Relaxed structures from a DFT study of (CH3)2NNH2 adsorbed on Mo(110)

They can include metastable forms and reference structures, such as a clean host or a free molecule. Learned potentials proposed many of the starting structures, and made any amorphous part.

A slab (C2H8Mo64N2), relaxed in rev-vdW-DF2 with the first 32 atoms held:
76
Lattice="10.9074 0 0 -3.6358 10.2836 0 0 0 25" pbc="T T F"
Mo 0 0 6
Mo 2.727 0 6
Mo 5.454 0 6
Mo 8.181 0 6
Mo -0.909 2.571 6
Mo 1.818 2.571 6
Mo 4.545 2.571 6
Mo 7.272 2.571 6
Mo -1.818 5.142 6
Mo 0.909 5.142 6
Mo 3.636 5.142 6
Mo 6.363 5.142 6
Mo -2.727 7.713 6
Mo 0 7.713 6
Mo 2.727 7.713 6
Mo 5.454 7.713 6
Mo 0.909 1.285 8.226
Mo 3.636 1.285 8.226
Mo 6.363 1.285 8.226
Mo 9.089 1.285 8.226
Mo 0 3.856 8.226
Mo 2.727 3.856 8.226
Mo 5.454 3.856 8.226
Mo 8.181 3.856 8.226
Mo -0.909 6.427 8.226
Mo 1.818 6.427 8.226
Mo 4.545 6.427 8.226
Mo 7.272 6.427 8.226
Mo -1.818 8.998 8.226
Mo 0.909 8.998 8.226
Mo 3.636 8.998 8.226
Mo 6.363 8.998 8.226
Mo 5.451 7.716 10.449
Mo -0.002 0.004 10.459
Mo 2.728 0.001 10.464
Mo 1.814 2.574 10.459
Mo 4.536 2.57 10.455
Mo 7.261 2.581 10.478
Mo 9.989 2.579 10.46
Mo -1.807 5.143 10.456
Mo 0.911 5.141 10.461
Mo 3.649 5.133 10.463
Mo 6.372 5.127 10.477
Mo -2.726 7.716 10.461
Mo 0 7.714 10.465
Mo 2.728 7.709 10.458
Mo 1.818 10.281 10.462
Mo 4.546 10.281 10.451
Mo 7.285 6.486 12.545
Mo 6.355 1.244 12.558
Mo 0.905 1.29 12.601
Mo 3.611 1.277 12.595
Mo 9.088 1.274 12.6
Mo 2.751 3.843 12.603
Mo -0.022 3.869 12.607
Mo -0.896 6.436 12.61
Mo 1.816 6.425 12.598
Mo 4.555 6.442 12.598
Mo -1.813 9.002 12.607
Mo 0.903 8.99 12.607
Mo 3.645 8.982 12.601
Mo 6.354 9.015 12.606
Mo 8.226 3.81 12.69
Mo 5.41 3.89 12.703
N 7.533 4.074 14.846
H 6.572 1.698 15.012
N 6.092 3.766 14.979
H 7.662 5.077 15.046
H 5.571 5.765 15.433
H 4.926 2.129 15.595
C 5.981 2.428 15.598
H 8.072 3.545 15.551
H 4.372 4.534 15.907
C 5.445 4.762 15.867
H 6.371 2.449 16.634
H 5.885 4.717 16.881

A slab (C2H8Mo64N2), relaxed in rev-vdW-DF2 with the first 32 atoms held:
76
Lattice="10.9074 0 0 -3.6358 10.2836 0 0 0 25" pbc="T T F"
Mo 0 0 6
Mo 2.727 0 6
Mo 5.454 0 6
Mo 8.181 0 6
Mo -0.909 2.571 6
Mo 1.818 2.571 6
Mo 4.545 2.571 6
Mo 7.272 2.571 6
Mo -1.818 5.142 6
Mo 0.909 5.142 6
Mo 3.636 5.142 6
Mo 6.363 5.142 6
Mo -2.727 7.713 6
Mo 0 7.713 6
Mo 2.727 7.713 6
Mo 5.454 7.713 6
Mo 0.909 1.285 8.226
Mo 3.636 1.285 8.226
Mo 6.363 1.285 8.226
Mo 9.089 1.285 8.226
Mo 0 3.856 8.226
Mo 2.727 3.856 8.226
Mo 5.454 3.856 8.226
Mo 8.181 3.856 8.226
Mo -0.909 6.427 8.226
Mo 1.818 6.427 8.226
Mo 4.545 6.427 8.226
Mo 7.272 6.427 8.226
Mo -1.818 8.998 8.226
Mo 0.909 8.998 8.226
Mo 3.636 8.998 8.226
Mo 6.363 8.998 8.226
Mo 9.087 5.146 10.449
Mo 2.717 0.009 10.46
Mo 5.45 0.003 10.459
Mo 8.172 -0.001 10.455
Mo 10.896 0.01 10.479
Mo -0.9 2.556 10.477
Mo 1.828 2.572 10.457
Mo 4.547 2.571 10.461
Mo 7.285 2.562 10.463
Mo 0.91 5.146 10.461
Mo 3.636 5.143 10.465
Mo 6.364 5.138 10.458
Mo -2.725 7.71 10.451
Mo -0.002 7.717 10.459
Mo 2.728 7.714 10.464
Mo 5.454 7.71 10.462
Mo 0.013 3.916 12.544
Mo 3.614 1.298 12.607
Mo 6.387 1.272 12.603
Mo 2.74 3.865 12.61
Mo 5.452 3.854 12.598
Mo 8.19 3.871 12.598
Mo -0.918 6.444 12.606
Mo 1.823 6.432 12.607
Mo 4.54 6.419 12.607
Mo 7.281 6.411 12.6
Mo -1.82 8.987 12.601
Mo 0.905 9.002 12.601
Mo 3.611 8.989 12.595
Mo 6.355 8.957 12.559
Mo 0.954 1.24 12.69
Mo 9.045 1.319 12.703
N 0.261 1.507 14.846
N 9.727 1.198 14.979
H 0.39 2.509 15.048
H 6.575 9.415 15.016
H 9.207 3.198 15.429
H 0.8 0.976 15.55
H 4.928 9.843 15.596
C 5.981 10.145 15.599
H 8.006 1.968 15.902
C 9.079 2.196 15.864
H 6.371 10.169 16.636
H 9.517 2.152 16.879

A slab (C2H8Mo64N2), relaxed in rev-vdW-DF2 with the first 32 atoms held:
76
Lattice="10.9074 0 0 -3.6358 10.2836 0 0 0 25" pbc="T T F"
Mo 0 0 6
Mo 2.727 0 6
Mo 5.454 0 6
Mo 8.181 0 6
Mo -0.909 2.571 6
Mo 1.818 2.571 6
Mo 4.545 2.571 6
Mo 7.272 2.571 6
Mo -1.818 5.142 6
Mo 0.909 5.142 6
Mo 3.636 5.142 6
Mo 6.363 5.142 6
Mo -2.727 7.713 6
Mo 0 7.713 6
Mo 2.727 7.713 6
Mo 5.454 7.713 6
Mo 0.909 1.285 8.226
Mo 3.636 1.285 8.226
Mo 6.363 1.285 8.226
Mo 9.089 1.285 8.226
Mo 0 3.856 8.226
Mo 2.727 3.856 8.226
Mo 5.454 3.856 8.226
Mo 8.181 3.856 8.226
Mo -0.909 6.427 8.226
Mo 1.818 6.427 8.226
Mo 4.545 6.427 8.226
Mo 7.272 6.427 8.226
Mo -1.818 8.998 8.226
Mo 0.909 8.998 8.226
Mo 3.636 8.998 8.226
Mo 6.363 8.998 8.226
Mo 5.451 7.705 10.449
Mo 0.003 0 10.47
Mo 2.721 0.013 10.465
Mo 5.455 0.001 10.457
Mo -0.894 2.571 10.462
Mo 1.819 2.574 10.455
Mo 4.543 2.571 10.465
Mo 7.267 2.573 10.451
Mo -1.819 5.143 10.459
Mo 0.911 5.142 10.463
Mo 3.635 5.141 10.47
Mo 6.362 5.142 10.463
Mo 0.003 7.711 10.453
Mo 2.728 7.71 10.461
Mo 8.167 7.716 10.467
Mo 4.552 10.27 10.465
Mo 9.036 1.332 12.539
Mo 3.629 1.29 12.588
Mo 6.358 1.286 12.613
Mo 0.007 3.849 12.592
Mo 2.723 3.854 12.613
Mo 5.459 3.854 12.599
Mo 8.173 3.869 12.607
Mo -0.902 6.419 12.605
Mo 1.817 6.428 12.6
Mo 4.547 6.431 12.609
Mo 7.265 6.44 12.601
Mo -1.772 8.968 12.56
Mo 0.922 8.993 12.601
Mo 3.639 9 12.59
Mo 0.872 1.244 12.712
Mo 6.414 9.028 12.704
N 6.649 9.781 14.883
N 0.405 0.567 15.026
H -1.708 9.37 15.129
H 5.729 10.207 15.074
H 9.877 2.075 15.403
H 6.808 9.065 15.611
H 2.381 0.703 15.727
C -2.064 10.246 15.7
C -0.132 1.653 15.879
H 0.627 2.444 15.933
H -2.331 9.933 16.729
H -0.365 1.276 16.892

A slab (C2H8Mo64N2), relaxed in rev-vdW-DF2 with the first 32 atoms held:
76
Lattice="10.9074 0 0 -3.6358 10.2836 0 0 0 25" pbc="T T F"
Mo 0 0 6
Mo 2.727 0 6
Mo 5.454 0 6
Mo 8.181 0 6
Mo -0.909 2.571 6
Mo 1.818 2.571 6
Mo 4.545 2.571 6
Mo 7.272 2.571 6
Mo -1.818 5.142 6
Mo 0.909 5.142 6
Mo 3.636 5.142 6
Mo 6.363 5.142 6
Mo -2.727 7.713 6
Mo 0 7.713 6
Mo 2.727 7.713 6
Mo 5.454 7.713 6
Mo 0.909 1.285 8.226
Mo 3.636 1.285 8.226
Mo 6.363 1.285 8.226
Mo 9.089 1.285 8.226
Mo 0 3.856 8.226
Mo 2.727 3.856 8.226
Mo 5.454 3.856 8.226
Mo 8.181 3.856 8.226
Mo -0.909 6.427 8.226
Mo 1.818 6.427 8.226
Mo 4.545 6.427 8.226
Mo 7.272 6.427 8.226
Mo -1.818 8.998 8.226
Mo 0.909 8.998 8.226
Mo 3.636 8.998 8.226
Mo 6.363 8.998 8.226
Mo 7.268 2.572 10.449
Mo 2.716 0.006 10.46
Mo 5.45 0 10.458
Mo -0.892 2.567 10.477
Mo 1.805 2.578 10.478
Mo 4.549 2.57 10.451
Mo -1.805 5.132 10.464
Mo 3.638 5.143 10.462
Mo 6.367 5.142 10.458
Mo 0.907 5.151 10.455
Mo -2.726 7.711 10.461
Mo -0.004 7.715 10.459
Mo 2.726 7.711 10.464
Mo 5.452 7.712 10.465
Mo 4.542 10.281 10.461
Mo 7.274 10.273 10.456
Mo 9.039 1.254 12.544
Mo 3.647 1.291 12.6
Mo 6.345 1.289 12.606
Mo 8.171 3.843 12.598
Mo 2.764 3.877 12.558
Mo 5.472 3.853 12.6
Mo -0.888 6.41 12.604
Mo 4.551 6.435 12.607
Mo 7.274 6.43 12.599
Mo 1.818 6.454 12.595
Mo -1.836 9.015 12.607
Mo 0.904 9.001 12.601
Mo 3.634 8.992 12.607
Mo 6.359 8.983 12.61
Mo 0.967 1.259 12.69
Mo -0.044 3.888 12.703
N 0.492 1.822 14.849
H -0.411 1.368 15.049
N 0.303 3.284 14.98
H 2.413 3.51 15.015
H 9.153 3.111 15.438
H 1.171 1.491 15.553
C 1.529 3.834 15.596
H 1.465 4.928 15.585
C -0.85 3.566 15.869
H -0.993 4.654 15.903
H 1.636 3.466 16.636
H -0.661 3.171 16.884

A slab (C2H8Mo64N2), relaxed in rev-vdW-DF2 with the first 32 atoms held:
76
Lattice="10.9074 0 0 -3.6358 10.2836 0 0 0 25" pbc="T T F"
Mo 0 0 6
Mo 2.727 0 6
Mo 5.454 0 6
Mo 8.181 0 6
Mo -0.909 2.571 6
Mo 1.818 2.571 6
Mo 4.545 2.571 6
Mo 7.272 2.571 6
Mo -1.818 5.142 6
Mo 0.909 5.142 6
Mo 3.636 5.142 6
Mo 6.363 5.142 6
Mo -2.727 7.713 6
Mo 0 7.713 6
Mo 2.727 7.713 6
Mo 5.454 7.713 6
Mo 0.909 1.285 8.226
Mo 3.636 1.285 8.226
Mo 6.363 1.285 8.226
Mo 9.089 1.285 8.226
Mo 0 3.856 8.226
Mo 2.727 3.856 8.226
Mo 5.454 3.856 8.226
Mo 8.181 3.856 8.226
Mo -0.909 6.427 8.226
Mo 1.818 6.427 8.226
Mo 4.545 6.427 8.226
Mo 7.272 6.427 8.226
Mo -1.818 8.998 8.226
Mo 0.909 8.998 8.226
Mo 3.636 8.998 8.226
Mo 6.363 8.998 8.226
Mo 2.725 0 10.462
Mo 5.45 0 10.462
Mo 8.182 0.003 10.46
Mo 10.891 0.012 10.471
Mo -0.905 2.572 10.456
Mo 1.822 2.57 10.46
Mo 4.548 2.569 10.461
Mo 7.289 2.559 10.474
Mo -1.819 5.146 10.46
Mo 0.907 5.14 10.465
Mo 3.638 5.141 10.462
Mo 6.363 5.141 10.457
Mo -2.728 7.716 10.46
Mo -0.001 7.715 10.464
Mo 2.726 7.712 10.463
Mo 5.456 7.709 10.458
Mo 0.9 1.298 12.587
Mo 3.633 1.284 12.602
Mo 6.354 1.283 12.591
Mo 0.014 3.867 12.589
Mo 2.737 3.852 12.601
Mo 5.45 3.866 12.603
Mo 8.186 3.876 12.569
Mo -0.912 6.437 12.602
Mo 1.815 6.428 12.602
Mo 4.553 6.415 12.603
Mo 7.27 6.431 12.601
Mo -1.81 8.997 12.599
Mo 0.901 9 12.608
Mo 3.619 8.967 12.571
Mo 6.348 8.991 12.587
Mo 9.105 1.278 12.744
H 6.921 2.087 15.041
H 6.977 0.42 15.051
N 8.799 1.321 15.095
H 8.833 3.432 15.323
H 5.376 9.507 15.326
N 7.382 1.27 15.487
H -0.503 2.614 15.543
H 10.507 0.175 15.569
C 9.328 2.545 15.748
C 9.426 0.148 15.757
H 9.212 0.179 16.839
H 9.133 2.499 16.832
